Relaxed structures from a DFT study of an adlayer of CH3O on Si-terminated MnP-type RhSi(011) (axes b < a < c)

They can include metastable forms and reference structures, such as a clean host or a free molecule. Learned potentials proposed many of the starting structures, and made any amorphous part.

A slab (C18H54O18Rh48Si48), relaxed in rev-vdW-DF2 with the first 48 atoms held:
186
Lattice="13.2151 0 0 -5.5688 11.9845 0 0 0 25" pbc="T T F"
Si 12.645 1.027 6
Si 5.431 1.414 6
Si 7.949 4.023 6
Si 0.735 4.41 6
Si 3.253 7.019 6
Si 9.255 7.406 6
Si -1.443 10.016 6
Si 4.559 10.403 6
Rh 10.353 0.718 6.726
Rh 1.421 2.201 6.726
Rh 5.657 3.714 6.726
Rh 9.94 5.197 6.726
Rh 0.961 6.71 6.726
Rh 5.244 8.194 6.726
Rh -3.735 9.707 6.726
Rh 0.548 11.19 6.726
Rh 3.475 0.243 6.992
Rh 7.711 1.756 6.992
Rh -1.221 3.239 6.992
Rh 3.015 4.752 6.992
Rh 7.298 6.235 6.992
Rh -1.681 7.748 6.992
Rh 2.602 9.231 6.992
Rh 6.838 10.744 6.992
Si 3.701 2.543 7.718
Si 9.702 2.93 7.718
Si -0.995 5.539 7.718
Si 5.006 5.926 7.718
Si 7.524 8.535 7.718
Si 0.31 8.922 7.718
Si 2.828 11.531 7.718
Si -4.386 11.918 7.718
Si 0.161 2.173 8.795
Si 6.162 2.559 8.795
Si 8.68 5.169 8.795
Si 1.466 5.556 8.795
Si 3.984 8.165 8.795
Si -3.23 8.552 8.795
Si -0.712 11.161 8.795
Si 5.289 11.548 8.795
Rh 6.848 0.35 9.521
Rh 11.084 1.863 9.521
Rh 2.152 3.346 9.521
Rh 6.388 4.859 9.521
Rh -2.544 6.343 9.521
Rh 1.692 7.856 9.521
Rh 5.975 9.339 9.521
Rh -3.004 10.852 9.521
Rh 3.721 5.893 9.719
Rh -0.959 8.91 9.731
Rh 7.554 11.915 9.718
Rh 4.224 1.406 9.803
Rh 8.434 2.931 9.769
Rh -0.459 4.389 9.795
Rh 8.075 7.418 9.823
Rh 3.36 10.4 9.809
Si 5.779 7.062 10.4
Si 9.108 0.765 10.487
Si 1.922 1.066 10.518
Si 4.413 3.733 10.52
Si 10.494 4.07 10.527
Si -0.285 6.728 10.482
Si 8.251 9.758 10.479
Si 1.069 10.074 10.469
Si 5.584 0.347 11.602
Si 11.674 0.749 11.636
Si 7.033 3.739 11.645
Si 2.257 6.651 11.581
Si 4.723 9.352 11.622
Si -2.361 9.731 11.622
Si 0.898 3.308 11.681
Si 9.415 6.358 11.651
Rh -1.807 7.455 12.139
Rh 2.412 8.977 12.148
Rh 6.729 10.472 12.122
Rh 7.553 1.492 12.169
Rh 2.914 4.422 12.22
Rh 7.104 6.07 12.177
Rh 3.27 0.051 12.311
Rh 4.578 7.142 12.304
Rh 11.756 3.009 12.378
Rh 9.27 4.191 12.428
Rh 0.266 5.516 12.425
Rh 8.834 8.555 12.371
Rh -0.044 10.186 12.443
Rh 4.032 11.498 12.355
Rh 0.762 1.143 12.514
Rh 5.023 2.624 12.482
Si 6.52 8.291 13.197
Si 2.778 2.207 13.377
Si 1.934 11.033 13.587
Si -1.447 4.807 13.943
O 2.043 8.008 14.094
O -0.517 8.162 14.068
O 10.138 0.401 14.24
O 7.162 0.65 14.189
O 6.537 5.315 14.168
Si 0.691 6.973 14.164
O -3.695 9.543 14.209
Si 10.844 2.006 14.32
Si 5.322 4.091 14.32
Si -3.274 11.22 14.288
H 5.212 1.336 14.525
H 3.831 7.07 14.564
H 6.177 11.113 14.608
O 4.018 5.059 14.738
O -2.614 5.75 14.723
H 1.221 4.199 14.766
H 3.768 8.843 14.793
H 4.549 10.423 14.818
O 9.541 2.89 14.9
H 8.357 4.619 14.91
H 8.13 6.375 14.871
C 3.213 7.915 14.902
O 6.487 8.572 14.856
O -4.703 11.86 14.92
C 5.945 0.651 14.966
O 2.971 2.483 15.011
H -3.024 7.797 15.029
H -1.256 9.789 15.047
C 5.165 11.309 14.984
H -0.078 11.638 14.972
C 7.637 5.424 15.084
O 2.165 10.361 15.119
H 0.482 2.634 15.19
C -3.685 8.622 15.305
C -0.646 8.924 15.278
C 0.515 3.703 15.447
O -0.765 4.272 15.367
H 8.511 8.258 15.46
H 0.345 9.266 15.603
O -2.245 11.325 15.611
O 11.756 1.657 15.675
O 5.808 3.35 15.734
H 7.769 2.313 15.764
O 0.709 6.51 15.757
H 5.557 6.973 15.813
H 7.555 10.301 15.943
H 6.181 0.976 15.988
C 8.815 2.45 16.047
H 2.458 5.42 15.999
H 2.94 7.784 15.958
C 6.012 7.948 16.027
C 3.513 5.157 16.065
H 7.285 5.407 16.125
C 10.474 5.73 16.146
H -1.119 8.317 16.061
C -5.198 11.278 16.139
H 5.188 11.549 16.057
H -3.339 9.106 16.225
H 1.97 1.226 16.332
C 2.774 1.968 16.305
H 9.219 1.508 16.442
H 9.635 6.382 16.43
C 2.321 10.854 16.422
H 2.574 11.922 16.443
H 0.866 3.832 16.482
H 10.266 4.715 16.507
H 5.269 8.598 16.523
H 3.61 4.212 16.598
H 4.046 5.935 16.641
H -1.822 6.083 16.635
H 7.271 11.957 16.554
H 3.714 1.524 16.658
H 6.85 7.8 16.733
H 8.888 3.214 16.84
H 3.128 10.291 16.928
H -4.393 11.149 16.875
C 11.714 2.079 17.015
H 2.505 2.788 16.989
H 1.391 10.706 17.005
C -1.959 11.089 16.965
H 11.273 3.078 17.131
C 5.87 3.591 17.122
C 0.843 6.984 17.075
H 1.171 8.035 17.128
H -2.07 10.027 17.243
H -0.911 11.374 17.163
H -0.473 2.12 17.412
H 5.8 4.659 17.384
H 6.828 3.21 17.512
H 11.139 1.36 17.632
H 5.058 3.059 17.646
H 1.579 6.363 17.616
H -0.12 6.897 17.608
H -2.6 11.684 17.638

A slab (C18H54O18Rh48Si48), relaxed in rev-vdW-DF2 with the first 48 atoms held:
186
Lattice="13.2151 0 0 -5.5688 11.9845 0 0 0 25" pbc="T T F"
Si 12.645 1.027 6
Si 5.431 1.414 6
Si 7.949 4.023 6
Si 0.735 4.41 6
Si 3.253 7.019 6
Si 9.255 7.406 6
Si -1.443 10.016 6
Si 4.559 10.403 6
Rh 10.353 0.718 6.726
Rh 1.421 2.201 6.726
Rh 5.657 3.714 6.726
Rh 9.94 5.197 6.726
Rh 0.961 6.71 6.726
Rh 5.244 8.194 6.726
Rh -3.735 9.707 6.726
Rh 0.548 11.19 6.726
Rh 3.475 0.243 6.992
Rh 7.711 1.756 6.992
Rh -1.221 3.239 6.992
Rh 3.015 4.752 6.992
Rh 7.298 6.235 6.992
Rh -1.681 7.748 6.992
Rh 2.602 9.231 6.992
Rh 6.838 10.744 6.992
Si 3.701 2.543 7.718
Si 9.702 2.93 7.718
Si -0.995 5.539 7.718
Si 5.006 5.926 7.718
Si 7.524 8.535 7.718
Si 0.31 8.922 7.718
Si 2.828 11.531 7.718
Si -4.386 11.918 7.718
Si 0.161 2.173 8.795
Si 6.162 2.559 8.795
Si 8.68 5.169 8.795
Si 1.466 5.556 8.795
Si 3.984 8.165 8.795
Si -3.23 8.552 8.795
Si -0.712 11.161 8.795
Si 5.289 11.548 8.795
Rh 6.848 0.35 9.521
Rh 11.084 1.863 9.521
Rh 2.152 3.346 9.521
Rh 6.388 4.859 9.521
Rh -2.544 6.343 9.521
Rh 1.692 7.856 9.521
Rh 5.975 9.339 9.521
Rh -3.004 10.852 9.521
Rh 3.723 5.896 9.721
Rh -0.96 8.906 9.74
Rh 7.555 11.916 9.716
Rh 4.223 1.407 9.801
Rh 8.437 2.938 9.778
Rh -0.456 4.397 9.799
Rh 8.079 7.419 9.823
Rh 3.364 10.405 9.808
Si 5.782 7.06 10.403
Si 9.109 0.77 10.486
Si 1.919 1.072 10.514
Si 4.415 3.734 10.523
Si 10.497 4.079 10.53
Si -0.286 6.733 10.501
Si 8.256 9.759 10.475
Si 1.072 10.073 10.46
Si 5.576 0.374 11.601
Si 11.683 0.762 11.637
Si 2.278 6.664 11.595
Si 4.733 9.363 11.619
Si -2.343 9.719 11.636
Si 0.908 3.329 11.681
Si 7.028 3.743 11.655
Si 9.428 6.356 11.651
Rh 2.411 8.985 12.134
Rh 6.743 10.486 12.117
Rh 7.548 1.493 12.167
Rh 2.935 4.443 12.221
Rh 7.108 6.071 12.183
Rh -1.779 7.463 12.174
Rh 3.276 0.038 12.3
Rh 4.595 7.155 12.315
Rh 11.764 3.029 12.377
Rh 9.26 4.188 12.429
Rh 0.298 5.549 12.444
Rh 8.851 8.547 12.359
Rh -0.042 10.197 12.429
Rh 4.045 11.51 12.353
Rh 0.771 1.151 12.511
Rh 5.013 2.648 12.501
Si 6.552 8.302 13.186
Si 2.777 2.205 13.35
Si 1.948 11.027 13.576
Si -1.415 4.822 13.935
O 2.068 8.012 14.058
O 10.15 0.423 14.242
O 7.156 0.648 14.165
O 6.464 5.313 14.161
O -3.716 9.505 14.208
Si 10.853 2.029 14.316
Si 0.785 6.891 14.297
Si -3.181 11.149 14.297
Si 5.239 4.103 14.405
H 5.223 1.371 14.525
H 3.887 8.806 14.559
H 6.187 11.129 14.608
O 10.554 5.679 14.675
H 3.778 7.014 14.669
O -0.49 7.898 14.711
H 1.358 4.208 14.771
O 6.599 8.603 14.835
H -0.15 11.625 14.779
C 5.915 0.611 14.902
H 0.463 2.668 14.916
O 9.575 2.912 14.94
H 8.049 6.362 14.882
C 3.258 7.968 14.852
H 4.553 10.454 14.855
O -4.574 11.863 14.932
O 3.035 2.461 14.976
H 8.249 4.603 14.971
C 5.181 11.338 14.994
O 4.034 5.025 15.118
C 7.538 5.424 15.105
H -2.643 7.997 15.128
O 2.21 10.374 15.102
C 0.589 3.674 15.341
H 8.784 7.921 15.277
C -3.557 8.576 15.286
O -0.639 4.381 15.354
H -0.414 9.806 15.486
O 11.814 1.693 15.64
O -2.133 11.098 15.604
H 7.871 2.103 15.744
O 5.957 3.28 15.672
O 1.357 6.309 15.749
H 5.545 7.125 15.849
C -0.258 8.78 15.819
H 3.006 8.066 15.918
H 7.637 10.291 15.882
H 6.132 0.79 15.962
C 6.072 8.068 16.027
C 8.854 2.437 16.076
H 7.157 5.436 16.139
C 10.423 5.722 16.095
C -5.145 11.274 16.113
H 5.22 11.594 16.062
H 0.764 8.686 16.206
H 1.994 1.268 16.317
C 2.86 1.938 16.265
H 9.469 6.203 16.347
H -3.533 9.096 16.251
H 0.921 3.587 16.383
C 2.358 10.892 16.396
H 2.644 11.952 16.395
H 10.439 4.715 16.528
C 3.978 5.32 16.508
H -1.979 6.309 16.546
H 5.376 8.791 16.489
H 7.289 11.944 16.472
H 3.771 1.402 16.558
H 9.378 1.609 16.575
H 3.485 6.286 16.643
H -0.97 8.539 16.623
H 6.896 7.888 16.741
H 8.742 3.26 16.801
H 3.141 10.317 16.926
H -4.394 11.157 16.907
C 11.804 2.093 16.988
H 2.706 2.768 16.973
H 3.379 4.569 17.044
H 4.974 5.375 16.972
H 1.417 10.78 16.968
C -2.006 11.006 17.002
C 5.934 3.13 17.068
H 11.351 3.085 17.132
C 0.871 6.258 17.064
H -0.218 6.388 17.123
H 6.419 2.176 17.338
H -0.944 11.153 17.271
H -0.373 2.139 17.358
H -2.31 10.017 17.385
H 4.919 3.116 17.485
H 1.115 5.281 17.513
H -2.593 11.768 17.537
H 11.257 1.359 17.612
H 6.504 3.936 17.569
H 1.349 7.045 17.68

A slab (C19H57O19Rh48Si48), relaxed in rev-vdW-DF2 with the first 48 atoms held:
191
Lattice="13.2151 0 0 -5.5688 11.9845 0 0 0 25" pbc="T T F"
Si 12.645 1.027 6
Si 5.431 1.414 6
Si 7.949 4.023 6
Si 0.735 4.41 6
Si 3.253 7.019 6
Si 9.255 7.406 6
Si -1.443 10.016 6
Si 4.559 10.403 6
Rh 10.353 0.718 6.726
Rh 1.421 2.201 6.726
Rh 5.657 3.714 6.726
Rh 9.94 5.197 6.726
Rh 0.961 6.71 6.726
Rh 5.244 8.194 6.726
Rh -3.735 9.707 6.726
Rh 0.548 11.19 6.726
Rh 3.475 0.243 6.992
Rh 7.711 1.756 6.992
Rh -1.221 3.239 6.992
Rh 3.015 4.752 6.992
Rh 7.298 6.235 6.992
Rh -1.681 7.748 6.992
Rh 2.602 9.231 6.992
Rh 6.838 10.744 6.992
Si 3.701 2.543 7.718
Si 9.702 2.93 7.718
Si -0.995 5.539 7.718
Si 5.006 5.926 7.718
Si 7.524 8.535 7.718
Si 0.31 8.922 7.718
Si 2.828 11.531 7.718
Si -4.386 11.918 7.718
Si 0.161 2.173 8.795
Si 6.162 2.559 8.795
Si 8.68 5.169 8.795
Si 1.466 5.556 8.795
Si 3.984 8.165 8.795
Si -3.23 8.552 8.795
Si -0.712 11.161 8.795
Si 5.289 11.548 8.795
Rh 6.848 0.35 9.521
Rh 11.084 1.863 9.521
Rh 2.152 3.346 9.521
Rh 6.388 4.859 9.521
Rh -2.544 6.343 9.521
Rh 1.692 7.856 9.521
Rh 5.975 9.339 9.521
Rh -3.004 10.852 9.521
Rh 4.203 1.387 9.733
Rh 8.03 7.354 9.743
Rh -0.973 8.891 9.75
Rh 7.55 11.886 9.735
Rh 8.41 2.877 9.753
Rh -0.451 4.404 9.774
Rh 3.74 5.899 9.792
Rh 3.352 10.37 9.793
Si 9.116 0.723 10.505
Si 4.46 3.694 10.544
Si 10.433 4.074 10.45
Si -0.269 6.727 10.466
Si 5.772 7.074 10.454
Si 8.242 9.703 10.455
Si 1.075 10.07 10.475
Si 1.879 1.083 10.552
Si 5.546 0.355 11.57
Si 11.692 0.724 11.618
Si 0.893 3.29 11.599
Si 6.939 3.612 11.632
Si 9.28 6.309 11.593
Si 2.249 6.633 11.607
Si 4.683 9.357 11.587
Si -2.477 9.642 11.588
Rh 11.767 2.966 12.101
Rh 6.991 5.896 12.121
Rh -1.852 7.253 12.18
Rh 2.286 8.87 12.233
Rh 6.782 10.496 12.194
Rh -2.37 11.941 12.157
Rh 7.641 1.334 12.348
Rh 0.349 5.469 12.309
Rh 5.08 2.535 12.431
Rh 9.233 4.108 12.407
Rh 3.041 4.365 12.352
Rh 4.525 7.155 12.387
Rh 8.825 8.642 12.38
Rh -0.152 10.166 12.394
Rh 4.253 11.693 12.422
Rh 0.706 1.124 12.688
Si -4.157 10.84 13.349
Si -2.458 5.456 13.612
Si 2.37 2.506 13.678
Si 1.38 11.438 13.695
O -0.799 8.323 13.823
O 3.64 1.344 13.933
O -1.281 4.242 13.945
O 2.811 10.463 13.933
O 7.466 7.561 14.009
Si 0.92 8.102 13.968
Si 9.175 1.349 14.072
O 0.947 6.413 14.14
Si 5.814 7.99 14.137
O 5.981 9.688 14.094
O 5.894 5.349 14.157
Si 4.299 4.704 14.354
O -0.416 0.968 14.578
H 7.893 5.243 14.574
H -2.562 8.992 14.552
O 9.351 2.929 14.651
H 6.982 3.74 14.855
H 9.284 7.718 14.918
C -1.553 8.828 14.928
C 6.953 4.832 14.958
O -3.828 10.76 14.994
H 5.917 11.482 15.043
H 3.424 8.862 15.086
H -1.441 11.698 15.074
C 3.801 0.741 15.222
H 11.469 2.635 15.153
O 1.832 2.898 15.199
H -0.098 3.24 15.24
C -1.138 3.536 15.187
O 10.311 5.879 15.179
C 8.233 7.761 15.2
C 3.291 9.944 15.184
C 6.288 10.475 15.244
O 0.752 11.457 15.246
O 3.43 5.788 15.277
H -1.124 9.782 15.26
O 4.68 3.455 15.443
H 0.939 4.802 15.362
C 0.604 5.833 15.391
H 4.229 10.425 15.394
H 7.367 10.539 15.352
O 9.162 0.551 15.54
H -0.476 5.891 15.534
O 1.125 8.528 15.545
H 8.003 8.735 15.632
H 2.847 0.759 15.751
H 4.55 1.311 15.765
O 5.499 7.725 15.751
H -1.549 8.107 15.753
C 0.003 0.937 15.89
H 8.023 6.972 15.934
H 1.085 0.802 16.02
C 9.093 3.269 16.013
H -1.416 4.177 16.03
H 6.822 5.125 16.013
H 2.592 10.169 15.988
H 8.862 4.332 16.053
H 5.841 10.041 16.142
H 1.107 6.365 16.197
H 6.818 1.203 16.29
C -3.649 10.416 16.334
H 8.247 2.696 16.418
C 6.549 0.148 16.457
H 12.739 0.115 16.469
H -0.269 1.851 16.464
C -2.697 6.14 16.542
H -3.331 9.369 16.459
C 2.044 3.082 16.572
H 9.977 3.083 16.638
C 3.438 6.226 16.618
H 3.198 7.299 16.639
H 10.786 1.08 16.749
C 9.813 0.57 16.789
H 6.204 3.126 16.813
C 5.143 3.414 16.779
H 2.79 3.855 16.753
H -1.638 6.295 16.803
H -3.247 7.05 16.841
H -2.872 11.056 16.792
C 0.764 8.753 16.87
H -4.578 10.561 16.914
H 1.093 3.397 17.038
H 0.121 9.642 16.971
H 1.785 11.658 17.041
H 5.625 0.112 17.061
H 2.365 2.153 17.071
H 4.402 6.086 17.115
C 5.911 7.917 17.081
H 4.416 11.515 17.119
H 10.145 5.309 17.165
H 2.676 5.694 17.214
H 6.747 8.624 17.192
H 4.576 2.656 17.346
H 5.042 4.37 17.313
H 0.231 7.886 17.306
H 9.183 1.062 17.55
H 6.233 6.958 17.528
H 1.675 8.921 17.475
H 5.063 8.3 17.678

A slab (C19H57O19Rh48Si48), relaxed in rev-vdW-DF2 with the first 48 atoms held:
191
Lattice="13.2151 0 0 -5.5688 11.9845 0 0 0 25" pbc="T T F"
Si 12.645 1.027 6
Si 5.431 1.414 6
Si 7.949 4.023 6
Si 0.735 4.41 6
Si 3.253 7.019 6
Si 9.255 7.406 6
Si -1.443 10.016 6
Si 4.559 10.403 6
Rh 10.353 0.718 6.726
Rh 1.421 2.201 6.726
Rh 5.657 3.714 6.726
Rh 9.94 5.197 6.726
Rh 0.961 6.71 6.726
Rh 5.244 8.194 6.726
Rh -3.735 9.707 6.726
Rh 0.548 11.19 6.726
Rh 3.475 0.243 6.992
Rh 7.711 1.756 6.992
Rh -1.221 3.239 6.992
Rh 3.015 4.752 6.992
Rh 7.298 6.235 6.992
Rh -1.681 7.748 6.992
Rh 2.602 9.231 6.992
Rh 6.838 10.744 6.992
Si 3.701 2.543 7.718
Si 9.702 2.93 7.718
Si -0.995 5.539 7.718
Si 5.006 5.926 7.718
Si 7.524 8.535 7.718
Si 0.31 8.922 7.718
Si 2.828 11.531 7.718
Si -4.386 11.918 7.718
Si 0.161 2.173 8.795
Si 6.162 2.559 8.795
Si 8.68 5.169 8.795
Si 1.466 5.556 8.795
Si 3.984 8.165 8.795
Si -3.23 8.552 8.795
Si -0.712 11.161 8.795
Si 5.289 11.548 8.795
Rh 6.848 0.35 9.521
Rh 11.084 1.863 9.521
Rh 2.152 3.346 9.521
Rh 6.388 4.859 9.521
Rh -2.544 6.343 9.521
Rh 1.692 7.856 9.521
Rh 5.975 9.339 9.521
Rh -3.004 10.852 9.521
Rh 8.4 2.891 9.745
Rh -0.976 8.883 9.735
Rh 7.553 11.886 9.69
Rh 4.25 1.417 9.787
Rh -0.446 4.41 9.755
Rh 3.744 5.923 9.783
Rh 8.024 7.348 9.752
Rh 3.373 10.385 9.855
Si 10.447 4.071 10.412
Si 8.227 9.692 10.396
Si 9.082 0.76 10.52
Si 1.943 1.069 10.462
Si 4.423 3.753 10.512
Si -0.263 6.723 10.502
Si 1.083 10.052 10.467
Si 5.773 7.075 10.591
Si 11.646 0.688 11.546
Si 5.544 0.301 11.565
Si 0.896 3.319 11.607
Si 6.951 3.728 11.62
Si 9.309 6.274 11.618
Si 2.224 6.563 11.644
Si -2.49 9.604 11.614
Si 4.636 9.259 11.662
Rh 11.766 2.948 12.053
Rh 6.766 10.454 12.083
Rh -1.847 7.273 12.181
Rh -2.422 11.879 12.174
Rh 5.083 2.5 12.333
Rh 2.19 8.785 12.269
Rh -0.178 10.118 12.345
Rh 4.229 11.572 12.325
Rh 0.666 1.055 12.395
Rh 7.677 1.385 12.428
Rh 9.233 4.05 12.359
Rh 3.03 4.294 12.389
Rh 0.309 5.458 12.373
Rh 7.045 6.11 12.385
Rh 4.397 7.054 12.433
Rh 8.736 8.506 12.364
Si -4.351 10.747 13.276
Si 2.322 2.348 13.619
Si -2.416 5.373 13.559
Si 1.327 11.425 13.641
O 2.758 10.504 13.817
O -1.207 4.171 13.922
O -0.813 8.402 13.901
O 3.519 1.146 14.012
O 10.408 0.822 14.121
Si 0.872 8.005 14.106
Si 7.359 7.946 14.167
O 5.241 3.18 14.307
H 12.45 1.029 14.43
H 7.326 3.901 14.354
Si 4.433 4.78 14.436
O 6.055 5.539 14.433
O 0.587 6.346 14.396
Si 8.891 1.526 14.464
H -2.033 9.917 14.549
O 3.785 6.431 14.589
H 4.147 9.277 14.581
H 6.224 11.397 14.68
C 11.592 0.474 14.847
H 8.057 5.401 14.919
H -2.601 8.278 14.925
C -1.718 8.925 14.886
O 6.211 8.945 14.877
C 3.556 10.123 14.93
H 5.66 1.309 14.978
H 1.643 4.679 14.98
C 7.154 4.79 14.957
O -4.551 10.879 14.957
O 1.655 2.6 15.123
H -0.22 2.879 15.137
O 10.317 5.775 15.113
O 0.456 11.281 15.054
O 9.235 2.995 15.195
C -1.129 3.469 15.176
H 4.228 10.935 15.2
H -1.663 11.526 15.2
C 3.377 0.487 15.279
C 5.719 2.332 15.332
H 11.204 2.848 15.279
C 1.195 5.563 15.428
H 2.321 0.341 15.48
O 8.205 7.451 15.531
H 6.76 2.55 15.597
O 1.218 8.552 15.649
O 8.366 0.661 15.822
C 4.041 7.07 15.832
H 3.633 8.073 15.8
H 2.918 9.858 15.778
H 11.497 0.705 15.92
H 1.96 6.131 15.948
H -1.226 9 15.864
H -1.087 4.174 16.01
O 3.983 4.372 16.047
H 6.941 4.506 15.999
H -1.171 6.551 15.975
H 5.116 7.102 16.046
H 3.829 1.084 16.075
H 0.423 5.264 16.149
H 5.104 2.452 16.229
C -2.195 6.256 16.235
H -4.186 9.226 16.167
C 6.138 9.403 16.224
C -4.12 10.319 16.184
H 6.322 10.482 16.26
H -3.085 10.604 16.429
C 1.677 2.508 16.525
C 0.538 11.357 16.456
C 9.196 3.332 16.569
H 9.177 4.422 16.639
H 5.134 9.21 16.63
H 3.542 6.541 16.654
H -2.712 7.134 16.652
H 6.189 0.413 16.805
C 7.917 6.987 16.83
H 1.387 10.788 16.849
H 1.211 1.561 16.856
H 2.695 2.575 16.927
H 1.093 3.344 16.947
H 6.865 8.927 16.881
H -0.392 10.929 16.87
H -2.155 5.485 17.028
H 8.446 6.042 17.012
H 6.843 6.81 16.996
H 0.344 7.227 17.041
C 0.907 8.168 16.976
H -4.764 10.713 16.987
C 8.974 0.421 17.077
H 8.304 2.922 17.07
H 10.095 2.976 17.104
H 9.953 0.91 17.191
H 3.557 11.324 17.229
C 4.525 4.538 17.329
H 5.388 5.224 17.359
H 1.844 8.044 17.548
H 0.31 8.951 17.469
H 8.274 7.717 17.582
H 4.865 3.57 17.753
H 8.318 0.788 17.886
H 3.756 4.94 18.018

A slab (C19H57O19Rh48Si48), relaxed in rev-vdW-DF2 with the first 48 atoms held:
191
Lattice="13.2151 0 0 -5.5688 11.9845 0 0 0 25" pbc="T T F"
Si 12.645 1.027 6
Si 5.431 1.414 6
Si 7.949 4.023 6
Si 0.735 4.41 6
Si 3.253 7.019 6
Si 9.255 7.406 6
Si -1.443 10.016 6
Si 4.559 10.403 6
Rh 10.353 0.718 6.726
Rh 1.421 2.201 6.726
Rh 5.657 3.714 6.726
Rh 9.94 5.197 6.726
Rh 0.961 6.71 6.726
Rh 5.244 8.194 6.726
Rh -3.735 9.707 6.726
Rh 0.548 11.19 6.726
Rh 3.475 0.243 6.992
Rh 7.711 1.756 6.992
Rh -1.221 3.239 6.992
Rh 3.015 4.752 6.992
Rh 7.298 6.235 6.992
Rh -1.681 7.748 6.992
Rh 2.602 9.231 6.992
Rh 6.838 10.744 6.992
Si 3.701 2.543 7.718
Si 9.702 2.93 7.718
Si -0.995 5.539 7.718
Si 5.006 5.926 7.718
Si 7.524 8.535 7.718
Si 0.31 8.922 7.718
Si 2.828 11.531 7.718
Si -4.386 11.918 7.718
Si 0.161 2.173 8.795
Si 6.162 2.559 8.795
Si 8.68 5.169 8.795
Si 1.466 5.556 8.795
Si 3.984 8.165 8.795
Si -3.23 8.552 8.795
Si -0.712 11.161 8.795
Si 5.289 11.548 8.795
Rh 6.848 0.35 9.521
Rh 11.084 1.863 9.521
Rh 2.152 3.346 9.521
Rh 6.388 4.859 9.521
Rh -2.544 6.343 9.521
Rh 1.692 7.856 9.521
Rh 5.975 9.339 9.521
Rh -3.004 10.852 9.521
Rh 8.41 2.888 9.736
Rh 8.025 7.348 9.742
Rh -0.972 8.884 9.719
Rh 7.553 11.899 9.71
Rh 4.227 1.413 9.79
Rh -0.439 4.407 9.76
Rh 3.748 5.925 9.779
Rh 3.357 10.357 9.804
Si 10.45 4.065 10.425
Si 8.201 9.717 10.403
Si 1.072 10.067 10.441
Si 9.111 0.726 10.465
Si 4.407 3.751 10.508
Si -0.243 6.714 10.481
Si 1.873 1.076 10.593
Si 5.773 7.088 10.571
Si 5.529 0.299 11.545
Si 11.719 0.721 11.635
Si 6.984 3.714 11.604
Si 9.337 6.267 11.58
Si 2.238 6.549 11.633
Si 4.666 9.289 11.63
Si -2.462 9.658 11.591
Si 0.94 3.275 11.661
Rh 11.79 2.962 12.068
Rh -1.809 7.309 12.134
Rh 2.211 8.803 12.193
Rh 6.802 10.464 12.162
Rh -2.398 11.918 12.222
Rh 7.641 1.358 12.276
Rh 5.092 2.507 12.31
Rh 7.074 6.11 12.34
Rh 8.805 8.506 12.295
Rh -0.171 10.127 12.342
Rh 9.259 4.081 12.396
Rh 3.069 4.315 12.432
Rh 0.344 5.455 12.357
Rh 4.407 7.05 12.41
Rh 4.272 11.696 12.366
Rh 0.682 1.081 12.717
Si -4.254 10.729 13.348
Si -2.395 5.478 13.525
Si 1.327 11.444 13.619
O 2.706 10.417 13.673
Si 2.426 2.41 13.782
O -1.179 4.295 13.831
O -0.753 8.379 13.827
Si 9.167 1.317 14.022
Si 7.401 7.901 14.025
Si 0.929 7.995 14.035
O 3.591 1.149 14.097
O 5.364 3.255 14.228
H 7.523 4 14.386
Si 4.575 4.872 14.441
O 6.203 5.61 14.441
O 0.648 6.362 14.419
H 3.997 9.064 14.42
O 6.18 8.901 14.543
O 12.572 0.69 14.561
O 9.595 2.826 14.645
O 3.888 6.498 14.633
H -1.863 9.937 14.567
C 3.612 10.04 14.708
H 4.44 10.752 14.716
H -2.554 8.318 14.819
C -1.629 8.905 14.837
H 5.635 1.369 14.932
H 11.747 2.619 14.972
C -0.932 3.562 15.044
C 7.283 4.863 15.011
H 8.161 5.506 15.043
O -4.173 10.598 15
H 0.134 3.356 15.084
H 1.866 4.833 15.063
O 10.351 5.893 15.072
O 0.633 11.371 15.128
C 5.925 2.379 15.187
H 7.019 2.419 15.173
O 1.964 2.743 15.343
H -1.508 11.55 15.296
C 3.542 0.519 15.385
H 6.247 10.745 15.407
O 8.818 0.558 15.486
C 1.291 5.656 15.484
O 8.209 7.571 15.457
O 1.307 8.629 15.533
H 2.508 0.383 15.69
C 6.247 9.699 15.727
H 3.102 10.013 15.674
H -1.151 8.874 15.82
C -0.207 0.781 15.874
H -1.248 4.146 15.912
C 4.088 7.153 15.882
H 3.531 8.087 15.89
H 0.88 0.703 15.985
C 9.435 3.192 16.024
H 7.017 4.533 16.026
H 1.956 6.314 16.04
H 4.061 1.135 16.126
H 9.408 4.281 16.067
O 4.269 4.44 16.066
H -1.145 6.476 16.09
H 5.151 7.354 16.056
H 5.56 2.632 16.189
H 0.522 5.266 16.164
C -2.209 6.271 16.26
H -3.786 9.081 16.337
H 7.15 9.5 16.305
C -3.783 10.174 16.274
H -0.498 1.736 16.372
H 8.51 2.778 16.448
H 5.375 9.483 16.366
H 10.632 0.719 16.522
H -2.775 10.535 16.537
C 0.9 11.604 16.491
H 7.012 11.967 16.522
H 10.287 2.835 16.618
C 9.6 0.373 16.654
H 6.759 0.662 16.688
C 2.127 2.849 16.734
H 3.704 6.538 16.704
H -2.682 7.176 16.671
C 7.82 7.223 16.77
H 6.731 7.13 16.884
C 0.93 8.361 16.87
H 1.699 10.951 16.866
H 4.063 11.287 16.915
H -2.3 5.472 17.021
H 0.344 7.438 16.984
H -4.479 10.586 17.024
H 3.124 2.535 17.066
H 1.991 3.894 17.051
H 8.278 6.26 17.052
H -0.024 11.388 17.057
H 1.37 2.228 17.241
C 4.811 4.639 17.34
H 0.331 9.194 17.271
H 5.556 5.449 17.383
H 9.143 0.912 17.501
H 8.172 7.988 17.485
H 1.839 8.265 17.49
H 5.306 3.718 17.716
H 4.006 4.887 18.06
